Relaxed crystal structures

FeCo2 (I4/mmm), relaxed in OFR2:
{"group": "I4/mmm", "cell": {"a": 2.794, "c": 8.419}, "sites": [["Fe", "2a", 0, 0, 0], ["Co", "4e", 0, 0, 0.3359]]}
